Relaxed structures: Fdd2 PdF4(110) on Fd-3m Si(111)

2 cells of PdF4(110) on 6 of Si(111), with [1-10] along [1-21]; the film is strained by +3.1% and +1.5% in the plane and −0.9% along its normal. The learned potential PET-MAD placed the film on the substrate, for up to three pairs of terminations. DFT then relaxed up to 6 Å on each side of the interface, with the rest of the substrate held and the rest of the film rigid, and the same atoms of each slab alone.

The strained slab of Fdd2 PdF4(110) alone (112 F and 28 Pd atoms), relaxed in r2SCAN+rVV10:
140
Lattice="0 6.6516 0 -11.5209 0 0 0 0 38.4" pbc="T T F"
F -10.024 2.612 7.562
F -4.263 2.612 7.562
F -10.152 5.66 8.036
F -4.391 5.66 8.036
F -8.641 1.094 9.229
F -2.88 1.094 9.23
F -11.394 1.032 9.294
F -5.633 1.032 9.294
Pd -9.912 2.422 9.398
Pd -4.151 2.422 9.399
F -8.642 3.759 9.516
F -2.881 3.759 9.517
Pd -11.291 5.749 9.471
Pd -5.53 5.749 9.471
F -11.384 3.811 9.584
F -5.623 3.811 9.585
F -7.048 5.846 10.78
F -1.288 5.846 10.779
F -10.051 5.886 10.81
F -4.29 5.886 10.81
F -9.909 2.189 11.378
F -7.157 2.191 11.39
F -4.15 2.189 11.378
F -1.397 2.191 11.39
F -5.761 4.292 12.536
F -0.001 4.293 12.536
F -8.504 4.245 12.554
F -2.744 4.245 12.554
Pd -8.442 2.3 12.713
Pd -2.682 2.3 12.713
Pd -7.028 5.622 12.715
Pd -1.268 5.623 12.714
F -5.766 0.308 12.867
F -0.005 0.308 12.867
F -8.504 0.352 12.855
F -2.743 0.352 12.855
F -9.956 2.396 14.029
F -4.196 2.396 14.029
F -7.205 2.43 14.085
F -1.445 2.43 14.085
F -10.084 5.383 14.581
F -7.073 5.397 14.633
F -4.324 5.383 14.581
F -1.312 5.397 14.633
F -11.379 0.801 15.79
F -8.687 0.804 15.781
F -5.619 0.801 15.79
F -2.927 0.804 15.781
Pd -9.898 2.181 15.954
Pd -4.138 2.181 15.954
Pd -11.31 5.505 15.955
Pd -5.549 5.505 15.955
F -11.385 3.557 16.108
F -8.679 3.556 16.122
F -5.624 3.557 16.108
F -2.918 3.556 16.122
F -10.085 5.635 17.329
F -7.076 5.601 17.274
F -4.325 5.635 17.329
F -1.315 5.601 17.274
F -7.204 1.936 17.826
F -1.444 1.936 17.826
F -9.953 1.95 17.877
F -4.192 1.95 17.877
F -8.499 4.005 19.034
F -5.807 4.009 19.025
F -2.739 4.005 19.034
F -0.046 4.009 19.025
Pd -8.43 2.058 19.2
Pd -2.669 2.058 19.2
Pd -7.018 5.386 19.199
Pd -1.257 5.386 19.199
F -8.505 0.11 19.353
F -5.798 0.109 19.366
F -2.744 0.11 19.353
F -0.038 0.109 19.366
F -9.956 2.154 20.518
F -4.196 2.154 20.518
F -7.205 2.188 20.574
F -1.445 2.188 20.574
F -10.084 5.141 21.07
F -4.324 5.141 21.07
F -7.073 5.155 21.121
F -1.312 5.155 21.121
F -11.379 0.559 22.279
F -8.687 0.562 22.27
F -5.619 0.559 22.279
F -2.927 0.562 22.27
Pd -9.898 1.939 22.443
Pd -4.138 1.939 22.443
Pd -11.31 5.263 22.444
Pd -5.549 5.263 22.444
F -11.385 3.314 22.597
F -8.679 3.313 22.611
F -5.624 3.314 22.597
F -2.918 3.313 22.611
F -10.085 5.393 23.818
F -7.076 5.359 23.762
F -4.325 5.393 23.818
F -1.315 5.359 23.762
F -7.204 1.694 24.314
F -1.444 1.694 24.314
F -9.953 1.708 24.366
F -4.192 1.708 24.366
F -11.52 3.809 25.54
F -5.759 3.809 25.54
F -8.508 3.758 25.555
F -2.747 3.758 25.555
Pd -8.439 1.811 25.687
Pd -2.678 1.811 25.687
Pd -7.024 5.142 25.691
Pd -1.264 5.142 25.691
F -8.508 6.52 25.844
F -2.748 6.52 25.844
F -5.762 6.478 25.85
F -0.002 6.478 25.85
F -9.915 1.91 27.025
F -7.149 1.918 27
F -4.154 1.91 27.025
F -1.389 1.918 27
F -10.037 4.892 27.597
F -7.051 4.938 27.626
F -4.277 4.892 27.597
F -1.29 4.938 27.626
F -11.38 0.319 28.833
F -5.62 0.319 28.833
F -8.626 0.38 28.878
F -2.865 0.38 28.878
Pd -11.297 5.029 28.943
Pd -5.536 5.029 28.943
Pd -9.898 1.706 29.007
Pd -4.138 1.706 29.007
F -8.619 3.025 29.146
F -2.859 3.025 29.146
F -11.388 3.09 29.106
F -5.627 3.09 29.106
F -10.117 5.109 30.349
F -4.357 5.109 30.349
F -10.003 1.534 30.84
F -4.242 1.534 30.84
